Relaxed point defects in Sc2TiO5 (Cmc21)

Each is one defect in a periodic cell, named by the atoms that it adds and removes. Nearby atoms may have rearranged, and its site needn't be the most stable one. Unless it was free, the lattice is the bulk crystal's, which may come from another functional.

Sc in place of one Ti atom (O50Sc21Ti9, charge +2, atomic moments summing to 0.8 μB), loosely relaxed in HSE06:
80
Lattice="0 -10.1408 0 0 0 10.2424 -9.6099 -5.0704 0" pbc="T T T"
Sc -7.611 -8.758 0.022
Sc -5.756 -3.677 0.006
O -3.838 -3.029 0
Sc -1.945 -3.678 0.054
Ti -9.565 -6.431 1.213
Ti -7.669 -11.505 1.264
Ti -3.843 -11.491 1.251
O -7.644 -6.957 1.348
Ti -1.892 -6.45 1.286
Ti -5.704 -6.412 1.257
O -1.884 -1.872 1.343
O -9.594 -12.047 1.372
O -5.761 -12.021 1.372
O -3.806 -6.96 1.383
O -9.595 -14.867 1.813
O -7.636 -9.78 1.877
O -3.833 -9.763 1.86
O -5.756 -4.71 1.873
O -1.912 -4.722 1.895
O -9.574 -7.418 3.05
O -7.691 -12.48 3.134
O -5.701 -7.398 3.145
O -1.891 -7.418 3.114
Sc -1.941 -3.083 3.145
O -3.831 -2.307 3.092
Sc -9.573 -13.324 3.203
Sc -7.606 -8.189 3.171
Sc -3.81 -8.22 3.212
Sc -5.751 -3.112 3.197
O -1.906 -4.433 4.636
O -9.453 -14.759 4.679
O -7.748 -9.556 4.662
O -3.86 -9.606 4.691
O -5.616 -4.516 4.669
Sc -9.583 -6.545 4.877
O -5.746 -12.151 5.024
Sc -1.921 -6.318 4.957
O -1.908 -1.998 5.044
Sc -7.641 -11.486 5.083
Sc -3.841 -11.545 5.092
O -7.652 -7.065 5.052
O -0.037 -7.081 5.089
Sc -5.712 -6.445 5.108
O -3.742 -7.157 5.191
Sc -9.412 -13.682 6.352
Ti -4.096 -8.876 6.414
Ti -7.748 -8.754 6.37
Ti -5.694 -3.71 6.375
Ti -1.926 -3.675 6.382
O -7.516 -13.235 6.503
O -5.841 -8.253 6.484
O -3.792 -3.171 6.485
O -0.006 -3.015 6.49
O -1.924 -9 6.708
O -1.875 -5.459 6.897
O -4.12 -10.573 6.993
O -7.722 -10.466 6.975
O -1.297 -10.117 7.042
O -5.783 -5.435 6.982
O -3.79 -7.807 8.139
O -5.711 -12.905 8.277
O -9.604 -12.787 8.255
Sc -7.613 -12.049 8.347
O -7.679 -7.807 8.26
Sc -5.751 -7 8.339
O -1.918 -2.832 8.27
Sc -3.836 -12.114 8.354
Sc -1.906 -6.904 8.397
Sc -0.003 -2.121 8.45
O -9.554 -5.623 9.677
O -7.64 -10.679 9.805
O -3.783 -10.686 9.783
O -5.685 -5.616 9.793
O -1.934 -5.591 9.812
Sc -9.59 -13.801 10.208
O -7.674 -13.175 10.19
Sc -3.804 -8.757 10.241
O -9.585 -8.154 10.215
O -5.709 -8.111 10.171
O -1.903 -8.079 10.19

Sc in place of one Ti atom (O50Sc21Ti9, charge +1), loosely relaxed in HSE06:
80
Lattice="0 -10.1408 0 0 0 10.2424 -9.6099 -5.0704 0" pbc="T T T"
Sc -3.867 -8.747 0.001
Sc 0 -8.712 0.007
Sc -5.742 -3.675 0.001
Ti -7.634 -11.505 1.25
Ti -9.606 -6.429 1.227
Ti -3.831 -11.481 1.253
Ti -5.771 -6.411 1.253
Ti -1.967 -6.434 1.25
O -5.756 -12.01 1.363
O 0.001 -6.967 1.389
O -7.708 -6.941 1.35
O -3.852 -6.939 1.363
O -1.901 -1.872 1.351
O -9.609 -14.863 1.925
O -7.666 -9.78 1.851
O -3.852 -9.766 1.869
O -5.757 -4.696 1.868
O -1.945 -4.709 1.852
O 0.001 -2.436 3.05
O -7.678 -12.479 3.103
Sc 0.001 -8.104 3.108
O -5.766 -7.386 3.086
O -1.93 -7.409 3.103
O -3.842 -2.316 3.087
Sc -7.63 -8.23 3.159
Sc -3.862 -8.179 3.198
Sc -1.979 -3.159 3.159
Sc -5.748 -3.109 3.198
O -7.685 -9.613 4.653
O -3.824 -9.57 4.67
O -5.787 -4.499 4.67
O -1.924 -4.54 4.654
O -5.734 -12.14 5.04
O -7.651 -7.169 5.042
O -3.876 -7.07 5.039
O 0 -7.132 4.976
O -1.958 -2.095 5.043
Sc 0 -1.783 5.003
O -9.588 -15.02 5.125
Sc -7.645 -11.535 5.098
Sc -3.832 -11.506 5.111
Sc -1.964 -6.464 5.098
Sc -5.778 -6.436 5.112
Ti -7.631 -8.811 6.374
Ti -3.849 -8.767 6.383
Ti -5.764 -3.696 6.383
Ti -1.982 -3.741 6.375
O -7.584 -13.212 6.53
Sc -0.002 -8.468 6.527
O -5.761 -8.25 6.495
O -2.026 -8.142 6.53
O -9.601 -5.422 6.546
O -3.848 -3.18 6.495
O 0.001 -3.236 6.493
O -7.65 -10.51 6.983
O -3.82 -10.496 6.982
O -5.789 -5.426 6.982
O -1.961 -5.44 6.984
O -7.693 -7.812 8.23
O -1.916 -2.74 8.229
O -5.722 -12.88 8.283
Sc -3.832 -12.077 8.328
O -3.887 -7.809 8.283
Sc -9.608 -7.104 8.338
Sc -5.776 -7.006 8.329
Sc -7.607 -12.06 8.365
O 0 -7.671 8.385
Sc -2.001 -6.989 8.365
O -9.608 -5.592 9.719
O -7.635 -10.671 9.798
O -3.834 -10.677 9.786
O -5.768 -5.606 9.786
O -1.964 -5.6 9.798
O -7.672 -13.177 10.229
Sc -7.675 -8.745 10.237
O -9.608 -8.099 10.153
O -5.781 -8.097 10.216
O -1.937 -8.106 10.229
Sc -1.933 -3.674 10.237
O -3.827 -3.027 10.215

Sc in place of one Ti atom (O50Sc21Ti9, atomic moments summing to 0.8 μB), loosely relaxed in HSE06:
80
Lattice="0 -10.1408 0 0 0 10.2424 -9.6099 -5.0704 0" pbc="T T T"
Sc -9.608 -13.794 0.011
Sc -3.86 -8.745 0.004
Sc -5.746 -3.674 0.004
Ti -7.651 -11.485 1.249
Ti -9.604 -6.442 1.25
Ti -1.948 -6.415 1.249
O -9.608 -12 1.344
Ti -3.826 -11.487 1.259
Ti -5.772 -6.417 1.258
O -5.75 -12.013 1.362
O -7.694 -6.944 1.371
O -3.855 -6.941 1.362
O -1.912 -1.873 1.371
O -9.607 -14.839 1.901
O -7.678 -9.768 1.858
O -3.851 -9.766 1.869
O -5.755 -4.696 1.87
O -1.928 -4.697 1.859
Sc -9.608 -13.157 3.131
O -7.669 -12.439 3.101
O -9.608 -7.438 3.106
O -5.771 -7.39 3.11
O -1.936 -7.368 3.101
O -3.834 -2.32 3.111
Sc -7.677 -8.197 3.198
Sc -3.856 -8.172 3.201
Sc -5.75 -3.101 3.201
Sc -1.93 -3.127 3.198
O 0 -9.746 4.357
O -7.683 -9.619 4.662
O -3.838 -9.583 4.666
O -5.769 -4.512 4.667
O -1.924 -4.548 4.662
O -9.608 -12.249 5.026
O -5.744 -12.151 5.055
Sc -7.668 -11.557 5.122
Sc -3.831 -11.524 5.12
O -7.674 -7.14 5.07
O -3.862 -7.081 5.054
Sc -9.607 -6.598 5.134
Sc -5.773 -6.453 5.12
Sc -1.938 -6.486 5.122
O -1.932 -2.07 5.071
Ti -7.673 -8.811 6.374
Ti -3.856 -8.781 6.38
Ti -5.753 -3.71 6.38
Ti -1.936 -3.741 6.373
Sc -9.609 -13.796 6.508
O -7.592 -13.278 6.517
O -9.607 -8.326 6.48
O -5.77 -8.254 6.493
O -2.014 -8.207 6.517
O -3.835 -3.184 6.493
O -9.608 -5.579 6.88
O -7.673 -10.526 6.986
O -3.841 -10.508 6.987
O -1.933 -5.455 6.986
O -5.764 -5.438 6.987
O -7.693 -7.831 8.241
O -1.912 -2.76 8.241
O -5.729 -12.882 8.274
O -9.608 -12.836 8.316
Sc -7.636 -12.09 8.345
Sc -3.824 -12.094 8.328
O -3.877 -7.812 8.275
Sc -9.607 -7.028 8.301
Sc -5.78 -7.024 8.327
Sc -1.968 -7.019 8.345
O -7.641 -10.676 9.785
O -3.82 -10.683 9.79
O -9.606 -5.601 9.793
O -5.78 -5.612 9.789
O -1.958 -5.604 9.785
O -7.673 -13.18 10.216
Sc -7.689 -8.74 10.24
O -9.607 -8.099 10.219
O -5.778 -8.104 10.214
O -1.933 -8.109 10.216
Sc -1.916 -3.669 10.24
O -3.827 -3.034 10.214

Sc in place of one Ti atom (O50Sc21Ti9, charge -1), loosely relaxed in HSE06:
80
Lattice="0 -10.1408 0 0 0 10.2424 -9.6099 -5.0704 0" pbc="T T T"
Sc -7.69 -8.754 0.003
Sc -3.853 -8.745 0
Sc -5.753 -3.674 0
Sc -1.916 -3.684 0.003
Ti -9.605 -6.424 1.241
Ti -7.685 -11.504 1.26
Ti -3.833 -11.493 1.256
Ti -5.768 -6.423 1.256
Ti -1.915 -6.435 1.261
O -9.608 -12.016 1.353
O -5.755 -12.021 1.365
O -3.852 -6.951 1.365
O -7.685 -6.947 1.362
O -1.922 -1.877 1.362
O -9.608 -14.844 1.825
O -7.687 -9.78 1.868
O -3.855 -9.77 1.866
O -5.753 -4.7 1.866
O -1.921 -4.71 1.868
O -7.674 -12.476 3.104
O -9.608 -7.426 3.09
O -5.775 -7.389 3.108
O -1.933 -7.406 3.103
O -3.831 -2.318 3.108
Sc -9.608 -13.278 3.212
Sc -7.693 -8.185 3.2
Sc -3.855 -8.175 3.201
Sc -5.753 -3.103 3.201
Sc -1.915 -3.115 3.2
O -9.606 -14.726 4.549
O -7.656 -9.603 4.655
O -3.853 -9.585 4.662
O -5.755 -4.513 4.662
O -1.953 -4.532 4.655
O -9.608 -12.125 5.021
O -5.739 -12.15 5.047
O -3.869 -7.079 5.046
Sc -7.677 -11.541 5.115
Sc -3.826 -11.522 5.122
O -7.687 -7.119 5.067
Sc -9.608 -6.455 5.117
Sc -5.781 -6.451 5.122
Sc -1.93 -6.471 5.115
O -1.92 -2.049 5.067
Ti -7.691 -8.799 6.366
Ti -3.852 -8.769 6.375
Sc 0 -8.779 6.393
Ti -5.756 -3.699 6.374
Ti -1.919 -3.729 6.366
O -7.582 -13.267 6.502
O -9.608 -8.346 6.478
O -5.771 -8.237 6.488
O -2.025 -8.195 6.502
O -3.835 -3.167 6.488
O -7.663 -10.514 6.983
O -3.841 -10.503 6.986
O -5.767 -5.433 6.986
O -1.944 -5.444 6.983
O -0.001 -0.538 6.966
O -7.683 -7.848 8.244
O -1.924 -2.778 8.244
O -5.732 -12.883 8.271
O -9.608 -12.822 8.311
Sc -7.667 -12.097 8.33
Sc -3.824 -12.097 8.322
O -3.875 -7.812 8.272
Sc -9.608 -7.058 8.297
Sc -5.781 -7.026 8.323
Sc -1.939 -7.026 8.33
O -7.655 -10.69 9.792
O -3.83 -10.685 9.785
O -9.605 -5.631 9.768
O -5.77 -5.614 9.785
O -1.946 -5.619 9.792
O -7.675 -13.191 10.212
Sc 0.001 -8.748 10.222
O -9.608 -8.135 10.221
O -5.774 -8.11 10.213
O -1.931 -8.12 10.213
O -3.832 -3.04 10.213

Sc in place of one Ti atom (O50Sc21Ti9, charge +3), loosely relaxed in HSE06:
80
Lattice="0 -10.1408 0 0 0 10.2424 -9.6099 -5.0704 0" pbc="T T T"
Sc -7.615 -8.782 0.021
Sc -3.829 -8.763 0
Sc -5.743 -3.694 0.017
Sc -1.941 -3.72 0.007
Ti -3.827 -11.484 1.243
Ti -1.886 -6.532 1.227
Ti -9.552 -6.432 1.191
Ti -7.65 -11.52 1.26
Ti -5.705 -6.421 1.261
O -1.877 -1.898 1.294
O -9.582 -12.069 1.351
O -5.724 -12.033 1.404
O -7.664 -6.969 1.368
O -3.807 -6.984 1.364
O -9.607 -14.877 1.799
O -7.643 -9.797 1.878
O -3.792 -9.774 1.862
O -1.922 -4.782 1.873
O -5.73 -4.718 1.887
Sc -1.92 -3.172 2.965
O -7.683 -12.49 3.135
O -5.699 -7.4 3.139
O -1.882 -7.399 3.081
O -0.013 -2.344 3.089
Sc -9.563 -13.33 3.181
Sc -7.593 -8.206 3.169
Sc -3.807 -8.217 3.215
Sc -5.733 -3.115 3.209
O -3.739 -2.284 3.188
O -9.353 -14.755 4.644
O -7.768 -9.555 4.671
O -4.025 -9.593 4.682
O -5.575 -4.508 4.681
O -1.854 -4.117 4.736
Sc -1.924 -6.167 4.82
Sc -9.493 -6.531 4.877
O -5.778 -12.147 5.039
O -7.622 -7.056 5.046
Sc -7.678 -11.492 5.082
Sc -3.93 -11.512 5.114
O -3.671 -7.104 5.14
O -0.102 -7.051 5.07
Sc -5.671 -6.442 5.107
O -1.837 -1.181 5.723
Sc -9.491 -13.679 6.301
Ti -4.074 -8.884 6.416
Ti -7.726 -8.765 6.383
Ti -5.722 -3.716 6.391
O -7.551 -13.257 6.489
O -5.826 -8.216 6.48
O -3.758 -3.132 6.481
O -0.011 -3.014 6.488
O -1.953 -9.116 6.563
Ti -1.924 -3.752 6.57
O -1.466 -10.446 6.792
O -1.898 -5.51 6.874
O -4.21 -10.554 7.017
O -7.735 -10.474 6.976
O -5.773 -5.431 6.986
O -3.799 -7.823 8.159
O -0.008 -7.778 8.237
O -5.717 -12.92 8.263
Sc -7.623 -12.075 8.334
O -7.671 -7.821 8.258
Sc -5.748 -7.008 8.338
O -1.911 -2.847 8.307
Sc -3.861 -12.112 8.356
Sc -9.581 -7.193 8.448
Sc -1.919 -6.998 8.38
O -9.531 -5.631 9.669
O -7.607 -10.703 9.804
O -3.81 -10.697 9.792
O -5.709 -5.626 9.802
O -1.915 -5.636 9.769
Sc -9.566 -13.816 10.199
O -7.657 -13.186 10.19
O -9.582 -8.174 10.201
O -5.724 -8.114 10.184
O -1.901 -8.117 10.191
O -3.829 -3.052 10.23

Sc in place of one O atom (O49Sc21Ti10, charge +3), relaxed in HSE06:
80
Lattice="0 -10.1408 0 0 0 10.2424 -9.6099 -5.0704 0" pbc="T T T"
O -7.728 -13.156 0.007
Sc -7.699 -8.765 0.003
O -1.882 -8.084 0.007
Sc -1.908 -3.693 0.004
Ti -7.595 -11.562 1.197
Ti -3.839 -11.5 1.228
Ti -9.608 -6.468 1.222
Ti -2.013 -6.491 1.195
Ti -5.769 -6.429 1.226
O -5.737 -12.047 1.348
O -3.872 -6.978 1.349
O -7.69 -6.984 1.367
O -1.918 -1.914 1.366
O -3.854 -9.784 1.84
O -0.002 -9.814 1.832
O -5.756 -4.713 1.841
O -8.018 -9.809 1.922
O -1.588 -4.739 1.921
O -7.713 -12.461 3.051
O -9.609 -7.512 3.128
O -5.735 -7.389 3.116
O -1.898 -7.39 3.054
O -3.874 -2.32 3.112
Sc -0.001 -8.299 3.18
Sc -3.83 -8.201 3.185
Sc -7.607 -8.103 3.188
Sc -5.779 -3.13 3.186
Sc -2.001 -3.033 3.187
Sc -9.609 -10.269 3.293
O -8.008 -9.638 4.546
O -1.605 -4.568 4.547
O -9.607 -14.637 4.726
O -3.817 -9.601 4.659
O 0 -6.799 4.714
O -5.792 -4.529 4.66
O -5.76 -12.183 5.059
Sc -3.857 -11.537 5.116
O -7.679 -7.142 5.069
O -3.85 -7.114 5.063
Sc -5.751 -6.466 5.115
O -1.931 -2.072 5.067
Sc 0.001 -1.423 5.099
Sc -7.64 -11.575 5.163
Sc -1.97 -6.506 5.161
Ti -7.703 -8.764 6.399
Ti -3.856 -8.819 6.369
Ti -5.759 -3.749 6.369
Ti -1.911 -3.694 6.399
O -7.745 -13.298 6.457
Ti -0.002 -8.884 6.477
O -5.773 -8.298 6.452
O -1.863 -8.228 6.456
O -3.837 -3.226 6.452
O 0 -3.166 6.483
O -7.648 -10.503 6.938
O -1.963 -5.432 6.937
O -3.841 -10.529 6.979
O -5.771 -5.458 6.98
O -0.002 -0.419 7.02
O -5.787 -12.911 8.229
O -7.687 -7.888 8.2
O -3.821 -7.842 8.228
O -1.922 -2.816 8.2
Sc -7.682 -12.081 8.316
Sc -3.855 -12.132 8.314
O 0 -7.831 8.252
Sc -9.609 -7.096 8.325
Sc -5.753 -7.063 8.313
Sc -1.926 -7.01 8.315
O -7.597 -10.684 9.784
O -3.803 -10.715 9.764
O -9.606 -5.668 9.766
O -5.801 -5.644 9.764
O -2.009 -5.613 9.783
Sc -3.852 -8.779 10.218
Sc 0 -8.821 10.181
O -9.608 -8.128 10.17
O -5.774 -8.144 10.191
Sc -5.756 -3.708 10.219
O -3.834 -3.076 10.193

Sc in place of one O atom (O49Sc21Ti10, charge +1), loosely relaxed in HSE06:
80
Lattice="0 -10.1408 0 0 0 10.2424 -9.6099 -5.0704 0" pbc="T T T"
Sc -9.606 -13.829 0.014
O -7.686 -13.177 0.008
Sc -3.82 -8.798 0
O -1.919 -8.105 0.01
Sc -5.787 -3.732 0.002
Sc -9.606 -10.36 0.585
Ti -3.801 -11.53 1.263
O -7.716 -7.005 1.345
Ti -5.802 -6.466 1.26
Ti -9.605 -6.4 1.299
O -1.895 -1.932 1.343
O -5.604 -12.143 1.381
Ti -7.464 -11.554 1.406
O -3.997 -7.071 1.381
Ti -2.138 -6.477 1.395
O -1.664 -4.704 1.849
O -9.607 -14.839 1.896
O -7.938 -9.78 1.851
O -3.869 -9.814 1.881
O -5.745 -4.746 1.879
O -7.665 -12.492 3.104
O -1.939 -7.417 3.106
O 0.001 -2.295 3.144
Sc -7.725 -8.207 3.218
Sc -3.906 -8.248 3.229
Sc 0 -8.184 3.236
O -5.817 -7.457 3.152
Sc -5.694 -3.181 3.229
Sc -1.882 -3.136 3.22
O -3.787 -2.384 3.154
O -7.667 -9.62 4.672
O -3.824 -9.628 4.681
O -0.003 -9.593 4.686
O -5.78 -4.558 4.681
O -1.944 -4.548 4.673
O -9.608 -12.164 5.064
O -5.758 -12.198 5.071
Sc -3.83 -11.566 5.126
O -7.7 -7.123 5.102
O -3.847 -7.127 5.074
Sc -9.608 -6.466 5.144
Sc -5.774 -6.496 5.122
O -1.906 -2.053 5.104
Sc -7.674 -11.554 5.158
Sc -1.931 -6.482 5.156
Ti -7.682 -8.801 6.373
Ti -3.839 -8.807 6.385
Ti -0.001 -8.794 6.39
Ti -5.773 -3.737 6.386
Ti -1.927 -3.729 6.375
O -7.7 -13.334 6.501
O -9.607 -8.279 6.505
O -5.753 -8.278 6.49
O -1.907 -8.261 6.504
O -3.852 -3.207 6.491
O -7.677 -10.523 7.002
O -3.857 -10.522 6.989
O -5.752 -5.452 6.989
O -1.929 -5.452 7.002
O -9.607 -5.439 7.01
O -5.792 -12.906 8.238
O -7.668 -7.783 8.224
O -3.816 -7.835 8.243
O -1.936 -2.71 8.224
Sc -3.885 -12.103 8.302
O 0.001 -7.801 8.291
Sc -9.606 -7.041 8.309
Sc -5.722 -7.03 8.302
Sc -7.679 -12.108 8.351
Sc -1.926 -7.035 8.35
O -7.767 -10.664 9.806
O -3.79 -10.73 9.795
O -9.608 -5.672 9.83
O -5.814 -5.659 9.793
O -1.842 -5.585 9.805
Sc -7.59 -8.673 10.144
O -9.608 -8.299 10.132
O -5.725 -8.154 10.141
Sc -2.015 -3.591 10.148
O -3.886 -3.093 10.123

Sc in place of one O atom (O49Sc21Ti10, charge +2, atomic moments summing to 0.9 μB), loosely relaxed in HSE06:
80
Lattice="0 -10.1408 0 0 0 10.2424 -9.6099 -5.0704 0" pbc="T T T"
O -7.728 -13.157 0.042
O -1.915 -8.076 0.04
Sc -9.548 -10.21 0.657
Ti -3.826 -11.505 1.285
O -7.693 -6.991 1.32
Ti -2.112 -6.562 1.349
Ti -5.818 -6.417 1.279
O -1.907 -1.961 1.324
Ti -0.009 -1.349 1.304
O -5.644 -12.076 1.382
Ti -7.576 -11.715 1.392
O -3.923 -6.991 1.396
O -1.688 -4.753 1.836
O -7.932 -9.785 1.85
O -3.838 -9.788 1.868
O -0.021 -9.789 1.877
O -5.775 -4.718 1.877
O -9.606 -7.39 3.119
O -5.797 -7.428 3.124
O -1.928 -7.42 3.084
O -3.79 -2.357 3.141
O -7.676 -12.557 3.176
Sc -7.703 -8.222 3.202
Sc -3.896 -8.234 3.238
Sc -5.704 -3.149 3.244
Sc -1.895 -3.148 3.214
Sc -0.006 -8.226 3.26
O -7.645 -9.619 4.663
O -3.811 -9.617 4.68
O -0.016 -9.622 4.689
O -5.769 -4.541 4.683
O -1.948 -4.547 4.673
O -5.748 -12.183 5.085
Sc -7.679 -11.56 5.141
Sc -3.823 -11.553 5.129
O -7.688 -7.131 5.086
O -3.842 -7.119 5.067
O -0.008 -7.114 5.072
Sc -9.6 -6.49 5.141
Sc -5.769 -6.479 5.119
O -1.903 -2.069 5.094
Sc -1.927 -6.476 5.153
Ti -9.608 -13.88 6.385
Ti -7.663 -8.797 6.355
Ti -3.832 -8.796 6.381
Ti -5.776 -3.717 6.38
Ti -1.931 -3.72 6.368
O -7.702 -13.332 6.495
O -9.6 -8.285 6.506
O -5.74 -8.263 6.495
O -1.904 -8.257 6.502
O -3.85 -3.193 6.503
O -7.674 -10.517 6.977
O -3.855 -10.51 6.992
O -9.601 -5.46 7.004
O -5.742 -5.436 6.985
O -1.934 -5.446 7.004
O -7.645 -7.776 8.239
O -3.792 -7.812 8.25
O -1.938 -2.725 8.243
O -5.813 -12.876 8.258
Sc -7.714 -12.069 8.319
Sc -3.894 -12.088 8.294
O -0.001 -7.857 8.278
Sc -9.597 -7.051 8.293
Sc -5.695 -6.997 8.288
Sc -1.89 -7.021 8.314
O -7.912 -10.608 9.728
O -3.779 -10.729 9.796
O -5.802 -5.637 9.802
O -1.659 -5.612 9.825
O -0.008 -0.63 9.817
Sc -7.511 -8.654 10.12
Sc -2.059 -3.586 10.137
Sc -3.807 -8.808 10.215
Sc -0.019 -8.809 10.213
O -9.597 -8.299 10.174
O -5.673 -8.119 10.168
Sc -5.797 -3.704 10.222
O -3.908 -3.092 10.152

Ti in place of one O atom (O49Sc20Ti11, atomic moments summing to 1.8 μB), loosely relaxed in r2SCAN:
80
Lattice="0 -10.1408 0 0 0 10.2424 -9.6099 -5.0704 0" pbc="T T T"
O -7.719 -13.196 0.021
Sc -3.818 -8.775 0
O -1.892 -8.121 0.021
Ti -9.605 -10.264 0.79
Ti -7.678 -11.7 1.348
Ti -3.847 -11.507 1.282
O -7.687 -6.991 1.332
Ti -1.929 -6.619 1.344
Ti -9.608 -6.456 1.299
Ti -5.756 -6.434 1.276
O -1.915 -1.92 1.329
O -5.697 -12.039 1.375
O -3.909 -6.973 1.381
O -7.907 -9.759 1.833
O -1.696 -4.684 1.828
O -3.847 -9.773 1.878
O -0.005 -9.792 1.875
O -5.761 -4.702 1.875
O -7.694 -12.549 3.126
O -1.915 -7.478 3.122
O -9.605 -7.392 3.132
O -5.792 -7.418 3.132
O -3.812 -2.346 3.132
Sc -7.697 -8.21 3.21
Sc -3.881 -8.206 3.222
Sc -5.724 -3.135 3.223
Sc -1.905 -3.142 3.21
Sc 0 -8.245 3.262
O -7.66 -9.632 4.636
O -1.954 -4.564 4.627
O -3.832 -9.614 4.663
O 0.001 -9.646 4.682
O -5.784 -4.543 4.655
O -5.767 -12.169 5.062
Sc -7.686 -11.544 5.144
Sc -3.838 -11.547 5.13
O -7.681 -7.117 5.089
O -3.839 -7.106 5.067
O 0.001 -7.127 5.082
Sc -5.765 -6.467 5.125
Sc -1.92 -6.469 5.14
O -1.919 -2.043 5.085
Sc -9.607 -6.506 5.153
Ti -9.608 -13.884 6.398
Ti -7.682 -8.781 6.379
Ti -3.842 -8.783 6.382
Ti -5.769 -3.706 6.386
Ti -1.94 -3.71 6.384
O -7.709 -13.34 6.504
O -9.6 -8.284 6.498
O -5.73 -8.259 6.495
O -1.908 -8.276 6.497
O -3.877 -3.18 6.503
O -7.663 -10.551 6.992
O -3.857 -10.522 6.996
O -9.606 -5.487 7.02
O -5.746 -5.458 6.991
O -1.944 -5.488 6.989
O -5.815 -12.863 8.277
Sc -7.727 -12.084 8.321
Sc -3.89 -12.09 8.307
O -0.002 -7.885 8.264
O -7.655 -7.804 8.262
O -3.796 -7.803 8.268
Sc -9.605 -7.085 8.308
Sc -5.717 -7.018 8.3
Sc -1.886 -7.014 8.316
O -1.946 -2.723 8.267
O -8.014 -10.661 9.782
O -3.82 -10.702 9.787
O -9.602 -5.711 9.797
O -5.779 -5.631 9.783
O -1.589 -5.59 9.78
Sc -0.001 -8.836 10.207
Sc -7.574 -8.693 10.177
O -9.607 -8.283 10.226
O -5.707 -8.144 10.178
Sc -5.79 -3.703 10.237
Sc -2.028 -3.621 10.172
O -3.899 -3.08 10.178

Ti in place of one O atom (O49Sc20Ti11, charge +1, atomic moments summing to 2.7 μB), relaxed in r2SCAN:
80
Lattice="0 -10.1408 0 0 0 10.2424 -9.6099 -5.0704 0" pbc="T T T"
O -7.714 -13.193 0.012
O -1.893 -8.121 0.009
Ti -9.606 -10.277 0.795
Ti -7.665 -11.695 1.349
Ti -3.842 -11.502 1.276
O -7.689 -6.991 1.332
Ti -1.943 -6.62 1.347
Ti -9.609 -6.445 1.299
Ti -5.762 -6.429 1.274
O -1.914 -1.924 1.331
O -5.691 -12.039 1.38
O -3.915 -6.976 1.382
O -7.899 -9.757 1.837
O -1.704 -4.688 1.837
O -3.842 -9.77 1.875
O -0.006 -9.787 1.876
O -5.765 -4.698 1.875
O -7.69 -12.541 3.137
O -1.916 -7.468 3.135
O -9.608 -7.385 3.137
O -5.797 -7.413 3.138
O -3.809 -2.343 3.137
Sc -7.7 -8.205 3.198
Sc -3.884 -8.204 3.219
Sc -5.722 -3.132 3.218
Sc -1.904 -3.137 3.196
Sc -9.609 -13.31 3.261
O -7.658 -9.62 4.654
O -3.825 -9.609 4.669
O 0 -9.641 4.69
O -1.951 -4.551 4.654
O -5.784 -4.536 4.668
O -9.609 -12.189 5.093
O -5.762 -12.174 5.078
Sc -7.685 -11.552 5.143
Sc -3.837 -11.544 5.124
O -7.687 -7.127 5.103
O -3.844 -7.105 5.079
Sc -9.608 -6.501 5.149
Sc -5.768 -6.472 5.123
Sc -1.922 -6.483 5.142
O -1.919 -2.059 5.103
Ti -7.667 -8.791 6.365
Ti -3.831 -8.788 6.383
Ti -0.002 -8.817 6.4
Ti -5.782 -3.715 6.383
Ti -1.944 -3.722 6.364
O -7.7 -13.341 6.498
O -9.607 -8.309 6.495
O -5.745 -8.27 6.494
O -1.908 -8.272 6.498
O -3.861 -3.201 6.494
O -7.659 -10.528 6.996
O -3.852 -10.518 6.994
O -9.609 -5.485 7.018
O -1.948 -5.459 6.996
O -5.758 -5.445 6.994
O -7.662 -7.816 8.241
O -1.942 -2.745 8.24
O -9.608 -12.946 8.259
O -5.806 -12.869 8.255
Sc -7.721 -12.084 8.329
Sc -3.884 -12.091 8.306
O -3.8 -7.801 8.254
Sc -9.606 -7.086 8.306
Sc -5.72 -7.021 8.306
Sc -1.886 -7.016 8.329
O -8.01 -10.662 9.783
O -3.813 -10.703 9.783
O -9.604 -5.717 9.797
O -5.785 -5.631 9.783
O -1.598 -5.593 9.784
Sc -9.609 -13.904 10.202
Sc -3.818 -8.775 10.237
Sc -7.577 -8.698 10.174
O -9.609 -8.288 10.22
O -5.711 -8.14 10.169
Sc -5.788 -3.704 10.234
Sc -2.027 -3.627 10.171
O -3.895 -3.073 10.17
